Relaxed point defects in Cu2GaAlTe4 (I-4)

Each is one defect in a periodic cell, named by the atoms that it adds and removes. Nearby atoms may have rearranged, and its site needn't be the most stable one. Unless it was free, the lattice is the bulk crystal's, which may come from another functional.

Cu in place of one Ga atom (Al6Cu13Ga5Te24, charge -2), relaxed in r2SCAN+rVV10:
48
Lattice="9.0138 3.0046 5.9779 3.0046 9.0138 -5.9779 -3.0046 9.0138 5.9779" pbc="T T T"
Cu 2.944 12 -2.988
Al 5.97 8.936 -2.948
Te 1.506 4.568 -1.491
Te 1.542 10.524 -1.457
Te 7.487 10.568 -1.509
Te 4.493 13.433 -1.5
Te 4.472 7.49 -1.449
Cu 0.021 6.024 0.033
Cu 5.994 6.029 -0.012
Cu 3.004 9.011 -0.003
Ga 8.998 9.032 0.008
Cu 0.023 11.997 -0.041
Cu 5.98 11.989 0.027
Cu 12.006 12.018 0.021
Ga 2.993 14.993 0.003
Te 1.449 1.497 1.518
Te 4.553 4.526 1.513
Te 7.441 7.519 1.515
Te 1.481 7.551 1.45
Te 4.526 10.467 1.455
Te 10.568 10.511 1.524
Te 1.445 13.491 1.505
Te 7.439 13.501 1.487
Te 4.567 16.528 1.475
Al 3.087 11.983 2.946
Cu 5.995 3.006 2.991
Al 2.91 6.04 2.956
Al 9.021 6.017 2.99
Cu 0.011 8.968 2.972
Cu 6.002 9.07 2.984
Al 9.046 12.083 3.035
Cu 0.049 15.028 3.005
Cu 6.008 15.023 2.977
Te 4.5 7.563 4.443
Te 7.51 4.454 4.485
Te -1.521 7.568 4.49
Te 1.512 10.465 4.455
Te 7.542 10.459 4.484
Te 4.504 13.592 4.493
Te 7.506 16.472 4.489
Ga 5.973 6.015 5.982
Cu 3.014 9.014 5.95
Ga 0.015 12.006 5.986
Ga 6.032 12.024 5.958
Te 7.553 7.518 7.461
Te 4.448 10.524 7.467
Te 7.582 13.523 7.482
Al 6.003 9.013 8.969

Cu in place of one Ga atom (Al6Cu13Ga5Te24), relaxed in r2SCAN+rVV10:
48
Lattice="9.0138 3.0046 5.9779 3.0046 9.0138 -5.9779 -3.0046 9.0138 5.9779" pbc="T T T"
Cu 2.995 9.02 -5.942
Cu 3.045 6.027 -2.951
Al 5.961 8.95 -2.973
Cu 2.948 12.012 -2.964
Te 1.498 4.597 -1.47
Te 7.472 10.578 -1.501
Te 4.492 13.438 -1.485
Te 4.477 7.497 -1.422
Te 1.514 10.548 -1.439
Ga 3.006 3.009 0.015
Cu 0.018 6.049 0.05
Cu 5.991 6.029 0
Cu 2.997 9.028 -0.025
Ga 8.998 9.031 -0.009
Cu 0.01 12.014 -0.016
Cu 5.969 11.977 0.036
Ga 2.991 15.01 0.001
Te 1.427 1.515 1.529
Te 4.558 4.528 1.527
Te 7.434 7.528 1.517
Te 1.473 7.6 1.481
Te 4.515 10.453 1.491
Te 10.574 10.51 1.525
Te 1.423 13.522 1.515
Te 7.41 13.517 1.494
Te 4.566 16.531 1.485
Cu 5.994 3.011 3.005
Al 2.937 6.047 2.966
Al 9.016 6.025 2.989
Cu -0.001 8.98 3.005
Cu 6.007 9.068 2.999
Al 3.039 12.001 2.962
Al 9.042 12.085 3
Cu 6.006 15.036 2.992
Te 7.512 4.45 4.496
Te -1.531 7.581 4.503
Te 4.499 7.59 4.471
Te 1.497 10.465 4.485
Te 7.542 10.475 4.497
Te 4.493 13.614 4.488
Te 7.512 16.474 4.49
Ga 5.979 6.016 5.969
Cu 3.008 9.026 5.972
Ga 6.009 12.046 5.957
Te 7.565 7.521 7.48
Te 4.434 10.543 7.472
Te 7.583 13.528 7.491
Al 5.996 9.033 8.96

Cu in place of one Ga atom (Al6Cu13Ga5Te24, charge +2), relaxed in r2SCAN+rVV10:
48
Lattice="9.0138 3.0046 5.9779 3.0046 9.0138 -5.9779 -3.0046 9.0138 5.9779" pbc="T T T"
Cu 3.009 9.027 -5.948
Cu 3.025 6.019 -2.935
Al 5.966 8.995 -2.93
Cu 2.97 12.028 -2.933
Te 1.48 4.58 -1.49
Te 7.485 10.614 -1.467
Te 4.505 13.452 -1.462
Te 4.468 7.472 -1.396
Te 1.533 10.573 -1.4
Ga 2.99 2.995 -0.006
Cu -0.009 6.017 0.035
Cu 2.983 9.015 -0.012
Ga 9.003 9.056 0.013
Cu 0.006 12.048 -0.003
Ga 3.015 15.061 -0.002
Cu 5.981 12.004 0.069
Te 1.447 7.562 1.44
Te 1.414 1.51 1.545
Te 4.56 4.496 1.505
Te 7.431 7.512 1.489
Te 4.534 10.44 1.47
Te 10.598 10.538 1.542
Te 7.416 13.546 1.519
Te 1.431 13.558 1.514
Te 4.565 16.556 1.528
Al 2.952 6.033 2.939
Al 3.023 11.993 2.942
Cu 5.996 3.007 3
Cu 0.009 8.994 2.971
Cu 6.014 9.032 2.98
Al 9.034 12.095 3.023
Cu 6.001 15.049 3.014
Te 7.511 4.435 4.489
Te -1.509 7.606 4.481
Te 4.476 7.594 4.464
Te 1.499 10.44 4.473
Te 7.525 10.456 4.478
Te 4.497 13.593 4.478
Te 7.506 16.493 4.504
Ga 5.981 6.019 5.948
Cu 3.001 9.019 5.982
Ga 5.997 12.015 5.952
Cu 2.991 15.015 5.957
Te 7.567 7.499 7.489
Te 4.425 10.531 7.475
Te 7.588 13.517 7.453
Al 5.997 15.012 8.941
Al 6.003 9.038 8.955

Cu in place of one Ga atom (Al6Cu13Ga5Te24, charge -4), relaxed in r2SCAN+rVV10:
48
Lattice="9.0138 3.0046 5.9779 3.0046 9.0138 -5.9779 -3.0046 9.0138 5.9779" pbc="T T T"
Cu 2.963 12.007 -3.052
Cu 3.003 6.027 -2.953
Te 4.516 13.425 -1.558
Te 4.506 7.502 -1.499
Te 1.568 10.502 -1.527
Te 1.469 4.628 -1.4
Te 7.443 10.633 -1.422
Cu 3.021 9.006 -0.041
Ga 9.007 9.036 -0.006
Cu -0.028 6.08 0.077
Cu 5.934 12.052 0.082
Ga 3.015 14.922 0.222
Te 1.462 1.482 1.485
Te 4.58 4.551 1.465
Te 7.455 7.498 1.481
Te 1.492 7.584 1.452
Te 4.475 10.494 1.456
Te 10.598 10.533 1.476
Te 7.446 13.544 1.503
Te 4.678 16.653 1.539
Te 1.257 13.349 1.581
Al 2.903 6.006 2.921
Cu 6.014 9.078 2.91
Cu 5.937 3.025 3.018
Cu 0.004 8.968 3
Al 3.027 11.999 2.97
Al 9.043 12.045 3.001
Cu 5.99 15.033 3.019
Al 3.028 18.006 3.029
Te 7.538 4.477 4.439
Te 4.521 7.547 4.374
Te 7.562 10.449 4.417
Te -1.514 7.507 4.459
Te 1.519 10.43 4.479
Te 4.528 13.515 4.473
Te 7.511 16.447 4.519
Cu 3.036 8.96 5.85
Cu 9.056 14.954 5.831
Cu 3.034 15.024 5.878
Ga 5.982 6.02 5.956
Ga 0.029 12.005 5.97
Ga 6.068 11.941 6.198
Te 7.509 7.545 7.468
Te 4.248 10.386 7.541
Te 7.707 13.659 7.549
Al 5.934 9.031 8.989
Al 6.088 15.091 8.968
Cu 6.035 12.008 11.892

Cu in place of one Ga atom (Al6Cu13Ga5Te24, charge -1, atomic moments summing to 0.8 μB), relaxed in r2SCAN+rVV10:
48
Lattice="9.0138 3.0046 5.9779 3.0046 9.0138 -5.9779 -3.0046 9.0138 5.9779" pbc="T T T"
Cu 2.996 9.016 -5.951
Cu 2.953 12.004 -2.979
Te 1.51 4.579 -1.481
Te 1.532 10.534 -1.454
Te 7.489 10.566 -1.507
Te 4.495 13.436 -1.491
Te 4.481 7.488 -1.44
Cu 0.026 6.037 0.039
Cu 5.998 6.024 -0.007
Cu 3.007 9.016 -0.017
Ga 9.009 9.026 0
Cu 0.02 12.002 -0.032
Cu 5.979 11.976 0.026
Ga 2.996 15.002 0.006
Te 1.444 1.501 1.52
Te 4.561 4.524 1.519
Te 7.446 7.518 1.511
Te 1.486 7.574 1.47
Te 4.523 10.456 1.478
Te 10.575 10.509 1.524
Te 1.438 13.502 1.508
Te 7.428 13.503 1.489
Te 4.571 16.529 1.482
Cu 5.999 3.006 2.997
Al 2.933 6.037 2.965
Al 9.023 6.019 2.992
Cu 0.005 8.972 2.986
Cu 6.01 9.06 2.989
Al 3.061 11.991 2.96
Al 9.048 12.078 3.016
Cu 0.049 15.03 3.013
Cu 6.009 15.024 2.981
Al 2.966 17.956 3.016
Te 7.513 4.451 4.49
Te -1.521 7.573 4.497
Te 4.504 7.573 4.458
Te 1.505 10.459 4.467
Te 7.543 10.463 4.489
Te 4.503 13.597 4.49
Te 7.512 16.466 4.485
Ga 5.981 6.014 5.977
Cu 3.013 9.017 5.96
Ga 0.015 12.011 5.99
Ga 6.022 12.03 5.963
Te 7.565 7.521 7.473
Te 4.444 10.527 7.47
Te 7.584 13.526 7.484
Al 6.003 9.022 8.969

Cu in place of one Ga atom (Al6Cu13Ga5Te24, charge +1, atomic moments summing to 0.8 μB), relaxed in r2SCAN+rVV10:
48
Lattice="9.0138 3.0046 5.9779 3.0046 9.0138 -5.9779 -3.0046 9.0138 5.9779" pbc="T T T"
Cu 3.002 9.023 -5.949
Al 5.962 8.972 -2.952
Cu 3.036 6.022 -2.946
Cu 2.962 12.023 -2.949
Te 1.489 4.589 -1.478
Te 7.481 10.592 -1.486
Te 4.502 13.444 -1.472
Te 4.471 7.481 -1.408
Te 1.523 10.561 -1.426
Ga 2.998 3.004 0.009
Cu 0.002 6.032 0.045
Cu 5.994 6.017 -0.005
Cu 2.986 9.025 -0.02
Ga 9.002 9.038 0.002
Cu 0.01 12.03 -0.009
Cu 5.983 11.99 0.049
Ga 3.004 15.034 -0.003
Te 1.417 1.512 1.537
Te 4.559 4.514 1.52
Te 7.433 7.521 1.507
Te 1.461 7.579 1.458
Te 4.527 10.448 1.478
Te 10.586 10.524 1.531
Te 1.432 13.538 1.515
Te 7.413 13.533 1.507
Te 4.562 16.542 1.508
Cu 5.995 3.009 3.002
Al 2.946 6.042 2.955
Cu 0.004 8.991 2.985
Cu 6.009 9.053 2.991
Al 3.035 11.994 2.955
Al 9.035 12.087 3.009
Cu 6.003 15.042 3.003
Te 7.511 4.443 4.491
Te -1.518 7.594 4.489
Te 4.486 7.593 4.47
Te 1.495 10.453 4.482
Te 7.532 10.465 4.49
Te 4.493 13.605 4.485
Te 7.511 16.484 4.494
Ga 5.979 6.016 5.958
Cu 3.002 9.023 5.979
Ga 6.001 12.03 5.954
Te 7.563 7.508 7.485
Te 4.429 10.537 7.474
Te 7.583 13.524 7.47
Al 6 9.036 8.956
Al 6.005 15.027 8.956

Cu in place of one Ga atom (Al6Cu13Ga5Te24, charge +2), relaxed in HSE06:
48
Lattice="9.0138 3.0046 5.9779 3.0046 9.0138 -5.9779 -3.0046 9.0138 5.9779" pbc="T T T"
Cu 3.007 9.024 -5.944
Cu 3.018 6.018 -2.931
Al 5.971 8.999 -2.934
Cu 2.964 12.024 -2.934
Te 1.469 4.555 -1.495
Te 7.472 10.592 -1.465
Te 4.501 13.463 -1.461
Te 4.488 7.477 -1.402
Te 1.516 10.563 -1.4
Ga 2.985 2.998 -0.001
Cu -0.003 6.014 0.04
Cu 2.981 9.012 -0.025
Ga 9.007 9.056 0.003
Cu 0.005 12.059 0.007
Ga 3.018 15.068 -0.008
Cu 5.986 12.011 0.071
Te 4.533 4.496 1.504
Te 7.453 7.528 1.489
Te 1.463 7.559 1.454
Te 4.527 10.437 1.475
Te 10.572 10.535 1.548
Te 1.458 13.568 1.523
Te 7.441 13.554 1.522
Te 4.545 16.552 1.532
Te 1.431 1.508 1.551
Al 2.954 6.024 2.942
Al 3.021 11.989 2.943
Cu 5.987 3.011 3.003
Cu 0.007 8.999 2.978
Cu 6.016 9.033 2.992
Al 9.031 12.098 3.014
Cu 6.005 15.05 3.019
Te 7.52 4.453 4.485
Te -1.517 7.585 4.474
Te 4.464 7.57 4.462
Te 1.501 10.465 4.475
Te 7.545 10.476 4.475
Te 4.496 13.57 4.474
Te 7.518 16.518 4.498
Ga 5.984 6.016 5.934
Ga 5.999 12.005 5.947
Cu 2.999 9.021 5.987
Cu 3 15.014 5.961
Te 7.57 13.51 7.446
Te 7.545 7.492 7.488
Te 4.443 10.541 7.48
Al 6.002 9.041 8.945
Al 5.993 15.01 8.934

Cu in place of one Ga atom (Al6Cu13Ga5Te24, charge +1, atomic moments summing to 0.7 μB), relaxed in HSE06:
48
Lattice="9.0138 3.0046 5.9779 3.0046 9.0138 -5.9779 -3.0046 9.0138 5.9779" pbc="T T T"
Cu 3.005 9.019 -5.945
Al 5.966 8.976 -2.957
Cu 3.028 6.021 -2.946
Cu 2.957 12.018 -2.949
Te 1.478 4.566 -1.485
Te 7.466 10.57 -1.485
Te 4.497 13.461 -1.472
Te 4.487 7.488 -1.418
Te 1.501 10.549 -1.428
Ga 2.993 3.005 0.006
Cu 0.008 6.033 0.047
Cu 5.999 6.016 -0.004
Cu 2.981 9.022 -0.032
Ga 9.004 9.044 -0.007
Cu 0.004 12.042 0.001
Ga 3.009 15.042 -0.005
Cu 5.98 11.993 0.051
Te 1.44 1.512 1.541
Te 4.531 4.51 1.516
Te 7.459 7.534 1.503
Te 1.483 7.572 1.478
Te 4.516 10.438 1.489
Te 10.558 10.524 1.534
Te 1.46 13.546 1.524
Te 7.434 13.537 1.506
Te 4.543 16.542 1.51
Cu 5.988 3.012 3.006
Al 2.952 6.031 2.961
Cu 0.006 8.993 2.993
Cu 6.014 9.052 3.002
Al 3.035 11.992 2.956
Al 9.034 12.093 2.997
Cu 6 15.04 3.006
Te 7.52 4.461 4.492
Te -1.522 7.57 4.483
Te 4.478 7.57 4.469
Te 1.502 10.479 4.481
Te 7.553 10.491 4.486
Te 4.491 13.577 4.487
Te 7.513 16.507 4.487
Ga 5.982 6.014 5.946
Cu 3.001 9.026 5.984
Ga 6.006 12.023 5.954
Te 7.544 7.505 7.484
Te 4.449 10.546 7.479
Te 7.566 13.518 7.47
Al 5.997 9.038 8.95
Al 6.001 15.025 8.95

Cu in place of one Ga atom (Al6Cu13Ga5Te24), relaxed in HSE06:
48
Lattice="9.0138 3.0046 5.9779 3.0046 9.0138 -5.9779 -3.0046 9.0138 5.9779" pbc="T T T"
Cu 2.996 9.019 -5.936
Cu 3.055 6.028 -2.956
Cu 2.944 12.003 -2.961
Te 1.492 4.586 -1.478
Te 7.457 10.55 -1.506
Te 4.493 13.455 -1.489
Te 4.494 7.513 -1.429
Te 1.489 10.53 -1.446
Ga 2.998 3.014 0.012
Cu 5.994 6.028 0.002
Cu 2.996 9.024 -0.03
Ga 9.002 9.038 -0.016
Cu 5.966 11.974 0.037
Ga 2.997 15.012 -0.004
Cu 0.021 6.055 0.053
Te 1.454 1.516 1.531
Te 4.528 4.526 1.526
Te 7.463 7.538 1.511
Te 1.493 7.601 1.505
Te 4.497 10.447 1.511
Te 10.547 10.504 1.53
Te 1.455 13.52 1.514
Te 7.429 13.521 1.491
Te 4.547 16.533 1.479
Cu 5.985 3.013 3.008
Al 2.94 6.039 2.97
Al 9.014 6.029 2.99
Cu -0.002 8.986 3.015
Cu 6.014 9.066 3.006
Al 3.036 12.002 2.968
Al 9.044 12.088 2.984
Cu 5.997 15.034 2.99
Al 2.956 17.957 2.996
Te 7.52 4.467 4.494
Te -1.535 7.561 4.501
Te 4.49 7.567 4.467
Te 1.501 10.492 4.487
Te 7.559 10.503 4.488
Te 4.493 13.584 4.494
Te 7.509 16.492 4.483
Ga 5.983 6.015 5.958
Cu 3.01 9.031 5.975
Ga 6.016 12.038 5.96
Cu 9.019 15.021 5.965
Te 7.545 7.517 7.484
Te 4.457 10.548 7.481
Te 7.557 13.528 7.495
Al 5.995 9.034 8.963

Cu in place of one Ga atom (Al6Cu13Ga5Te24, charge -1, atomic moments summing to 0.8 μB), relaxed in HSE06:
48
Lattice="9.0138 3.0046 5.9779 3.0046 9.0138 -5.9779 -3.0046 9.0138 5.9779" pbc="T T T"
Cu 2.999 9.017 -5.942
Cu 2.948 11.999 -2.978
Te 1.503 4.565 -1.488
Te 1.508 10.52 -1.463
Te 7.474 10.545 -1.513
Te 4.499 13.451 -1.499
Te 4.497 7.499 -1.449
Cu 0.03 6.045 0.043
Cu 6.001 6.024 -0.005
Cu 3.005 9.014 -0.028
Ga 9.004 9.034 -0.005
Cu 0.013 12.005 -0.027
Cu 5.974 11.974 0.03
Ga 3.002 14.998 0
Te 1.475 1.504 1.528
Te 4.528 4.521 1.513
Te 7.476 7.522 1.513
Te 1.508 7.576 1.493
Te 4.503 10.451 1.496
Te 10.548 10.502 1.525
Te 1.472 13.498 1.506
Te 7.449 13.504 1.49
Te 4.548 16.529 1.471
Cu 5.992 3.01 2.995
Al 2.938 6.03 2.971
Al 9.023 6.018 2.997
Cu 0.003 8.975 2.997
Cu 6.017 9.062 2.994
Al 3.06 11.993 2.966
Al 9.051 12.079 3.005
Cu 0.057 15.03 3.006
Cu 6.002 15.026 2.979
Al 2.968 17.948 3.013
Te 7.519 4.469 4.491
Te -1.526 7.549 4.499
Te 4.499 7.552 4.455
Te 1.51 10.487 4.47
Te 7.558 10.492 4.485
Te 4.504 13.57 4.492
Te 7.508 16.49 4.482
Ga 5.982 6.011 5.97
Cu 3.016 9.023 5.963
Ga 0.005 12.013 5.986
Ga 6.026 12.026 5.962
Te 7.543 7.518 7.471
Te 4.472 10.532 7.478
Te 7.558 13.523 7.488
Al 6.002 9.019 8.971

Cu in place of one Ga atom (Al6Cu13Ga5Te24, charge -2), relaxed in HSE06:
48
Lattice="9.0138 3.0046 5.9779 3.0046 9.0138 -5.9779 -3.0046 9.0138 5.9779" pbc="T T T"
Cu 2.994 9.017 -5.946
Cu 2.94 11.998 -2.989
Te 1.503 4.553 -1.498
Te 4.483 7.497 -1.457
Te 1.524 10.515 -1.468
Te 7.479 10.549 -1.519
Te 4.502 13.446 -1.503
Cu 0.026 6.027 0.039
Cu 5.993 6.029 -0.007
Cu 3.002 9.01 -0.006
Ga 8.997 9.038 0.002
Cu 5.981 11.99 0.032
Ga 3.003 14.985 -0.003
Te 1.484 1.499 1.525
Te 4.514 4.523 1.51
Te 1.499 7.543 1.471
Te 7.472 7.521 1.517
Te 4.507 10.476 1.468
Te 10.533 10.512 1.529
Te 1.478 13.485 1.505
Te 7.466 13.505 1.488
Te 4.545 16.531 1.466
Cu 5.991 3.01 2.983
Al 2.906 6.037 2.962
Al 9.023 6.015 2.994
Cu 0.009 8.966 2.98
Cu 6.001 9.075 2.982
Al 3.094 11.985 2.951
Al 9.044 12.09 3.036
Cu 0.056 15.031 2.994
Cu 5.999 15.022 2.972
Al 2.967 17.939 3.03
Te 4.493 7.541 4.436
Te 7.511 4.475 4.489
Te -1.525 7.542 4.499
Te 1.519 10.489 4.451
Te 7.552 10.478 4.482
Te 4.503 13.572 4.5
Te 7.499 16.492 4.483
Cu 9.031 15.004 5.939
Ga 5.969 6.019 5.98
Cu 3.018 9.018 5.951
Ga 0.01 12.004 5.976
Ga 6.036 12.02 5.954
Te 7.529 7.517 7.458
Te 4.479 10.525 7.473
Te 7.556 13.52 7.485
Al 6.004 9.008 8.972

Cu in place of one Ga atom (Al6Cu13Ga5Te24, charge -4), relaxed in HSE06:
48
Lattice="9.0138 3.0046 5.9779 3.0046 9.0138 -5.9779 -3.0046 9.0138 5.9779" pbc="T T T"
Cu 2.962 12.014 -3.06
Cu 3.012 6.022 -2.952
Te 1.558 10.49 -1.551
Te 4.517 13.443 -1.556
Te 4.52 7.52 -1.509
Te 1.468 4.608 -1.398
Te 7.436 10.609 -1.418
Cu 3.017 9.005 -0.041
Ga 9.006 9.041 -0.007
Cu -0.022 6.086 0.083
Cu 5.936 12.056 0.086
Ga 3.007 14.923 0.225
Te 1.496 1.481 1.489
Te 4.557 4.54 1.467
Te 7.484 7.502 1.483
Te 1.509 7.576 1.479
Te 4.459 10.502 1.468
Te 10.571 10.524 1.484
Te 7.479 13.548 1.498
Te 4.672 16.664 1.531
Te 1.266 13.332 1.579
Al 2.9 5.995 2.921
Cu 6.015 9.085 2.911
Cu 5.939 3.02 3.024
Cu 0 8.971 3.009
Al 3.026 12.003 2.969
Al 9.044 12.047 2.995
Cu 5.983 15.026 3.014
Al 3.039 17.999 3.028
Te 7.543 4.503 4.445
Te 4.518 7.515 4.361
Te 7.577 10.471 4.412
Te -1.527 7.483 4.458
Te 1.522 10.463 4.48
Te 4.524 13.491 4.478
Te 7.498 16.468 4.517
Cu 3.039 8.96 5.839
Cu 9.056 14.955 5.818
Ga 5.983 6.024 5.948
Cu 3.034 15.024 5.88
Ga 0.027 12.006 5.968
Ga 6.069 11.94 6.2
Te 7.478 7.548 7.463
Te 4.254 10.371 7.544
Te 7.701 13.679 7.553
Al 5.921 9.029 8.989
Al 6.094 15.095 8.972
Cu 6.033 12.006 11.903
